Relaxed crystal structures

Li9Al4 (C2/m), relaxed in r2SCAN+rVV10:
{"group": "C2/m", "cell": {"a": 18.719, "b": 4.455, "c": 5.386, "beta": 105.33}, "sites": [["Li", "2a", 0, 0, 0], ["Li", "4i", 0.0855, 0, 0.641], ["Li", "4i", 0.2324, 0, 0.8418], ["Li", "4i", 0.308, 0, 0.4756], ["Li", "4i", 0.4563, 0, 0.6743], ["Al", "4i", 0.1506, 0, 0.2152], ["Al", "4i", 0.3852, 0, 0.0641]]}

Li2Al (Cmcm), relaxed in r2SCAN+rVV10:
{"group": "Cmcm", "cell": {"a": 4.594, "b": 9.68, "c": 4.445}, "sites": [["Al", "4c", 0, 0.0751, 0.25], ["Li", "4c", 0, 0.4096, 0.25], ["Li", "4c", 0, 0.759, 0.25]]}

LiAlH (P4/mmm), relaxed in r2SCAN+rVV10:
{"group": "P4/mmm", "cell": {"a": 2.746, "c": 13.473}, "sites": [["Al", "1c", 0.5, 0.5, 0], ["Al", "2g", 0, 0, 0.1566], ["H", "2g", 0, 0, 0.3493], ["Li", "2h", 0.5, 0.5, 0.3467], ["Li", "1b", 0, 0, 0.5], ["H", "1d", 0.5, 0.5, 0.5]]}

Li4Al3H3 (R-3m), relaxed in r2SCAN+rVV10:
{"group": "R-3m", "cell": {"a": 2.843, "c": 48.695}, "sites": [["Al", "3a", 0, 0, 0], ["Al", "6c", 0, 0, 0.2863], ["Li", "6c", 0, 0, 0.4291], ["Li", "6c", 0, 0, 0.1903], ["H", "6c", 0, 0, 0.1191], ["H", "3b", 0, 0, 0.5]]}

Li6Al5H5 (R-3m), relaxed in r2SCAN+rVV10:
{"group": "R-3m", "cell": {"a": 2.832, "c": 76.414}, "sites": [["Al", "3a", 0, 0, 0], ["Al", "6c", 0, 0, 0.3031], ["Al", "6c", 0, 0, 0.3935], ["Li", "6c", 0, 0, 0.0912], ["Li", "6c", 0, 0, 0.1818], ["Li", "6c", 0, 0, 0.4548], ["H", "6c", 0, 0, 0.1365], ["H", "6c", 0, 0, 0.2272], ["H", "3b", 0, 0, 0.5]]}

Li5Al6H4 (P-3m1), relaxed in r2SCAN+rVV10:
{"group": "P-3m1", "cell": {"a": 2.828, "c": 25.48}, "sites": [["Li", "1a", 0, 0, 0], ["H", "2d", "1/3", "2/3", 0.0453], ["Li", "2d", "2/3", "1/3", 0.0904], ["H", "2c", 0, 0, 0.1363], ["Li", "2d", "1/3", "2/3", 0.1811], ["Al", "2d", "2/3", "1/3", 0.2746], ["Al", "2c", 0, 0, 0.3649], ["Al", "2d", "1/3", "2/3", 0.455]]}

Li5Al6F4 (P-3m1), relaxed in r2SCAN+rVV10:
{"group": "P-3m1", "cell": {"a": 2.824, "c": 25.433}, "sites": [["Li", "1a", 0, 0, 0], ["F", "2d", "1/3", "2/3", 0.045], ["Li", "2d", "2/3", "1/3", 0.09], ["F", "2c", 0, 0, 0.135], ["Li", "2d", "1/3", "2/3", 0.1804], ["Al", "2d", "2/3", "1/3", 0.2742], ["Al", "2c", 0, 0, 0.3646], ["Al", "2d", "1/3", "2/3", 0.455]]}

Li5Al6H2F2 (R-3m), relaxed in r2SCAN+rVV10:
{"group": "R-3m", "cell": {"a": 2.828, "c": 76.416}, "sites": [["Li", "3a", 0, 0, 0], ["F", "6c", 0, 0, 0.3483], ["Li", "6c", 0, 0, 0.6966], ["H", "6c", 0, 0, 0.0455], ["Li", "6c", 0, 0, 0.3939], ["Al", "6c", 0, 0, 0.7583], ["Al", "6c", 0, 0, 0.4548], ["Al", "6c", 0, 0, 0.1515]]}

Li5Al6H2F2 (P-3m1), relaxed in r2SCAN+rVV10:
{"group": "P-3m1", "cell": {"a": 2.826, "c": 25.493}, "sites": [["Li", "1a", 0, 0, 0], ["F", "2d", "1/3", "2/3", 0.0448], ["Li", "2d", "2/3", "1/3", 0.0899], ["H", "2c", 0, 0, 0.1364], ["Li", "2d", "1/3", "2/3", 0.1815], ["Al", "2d", "2/3", "1/3", 0.2747], ["Al", "2c", 0, 0, 0.365], ["Al", "2d", "1/3", "2/3", 0.4551]]}

Li5Al6H4 (R-3m), relaxed in r2SCAN+rVV10:
{"group": "R-3m", "cell": {"a": 2.821, "c": 76.708}, "sites": [["Li", "3a", 0, 0, 0], ["H", "6c", 0, 0, 0.6817], ["Li", "6c", 0, 0, 0.3634], ["H", "6c", 0, 0, 0.0454], ["Li", "6c", 0, 0, 0.727], ["Al", "6c", 0, 0, 0.0913], ["Al", "6c", 0, 0, 0.4548], ["Al", "6c", 0, 0, 0.8182]]}

Li5Al6H4 (R-3m), relaxed in r2SCAN:
{"group": "R-3m", "cell": {"a": 2.825, "c": 76.823}, "sites": [["Li", "3a", 0, 0, 0], ["H", "6c", 0, 0, 0.6817], ["Li", "6c", 0, 0, 0.3634], ["H", "6c", 0, 0, 0.0454], ["Li", "6c", 0, 0, 0.727], ["Al", "6c", 0, 0, 0.0914], ["Al", "6c", 0, 0, 0.4548], ["Al", "6c", 0, 0, 0.8182]]}
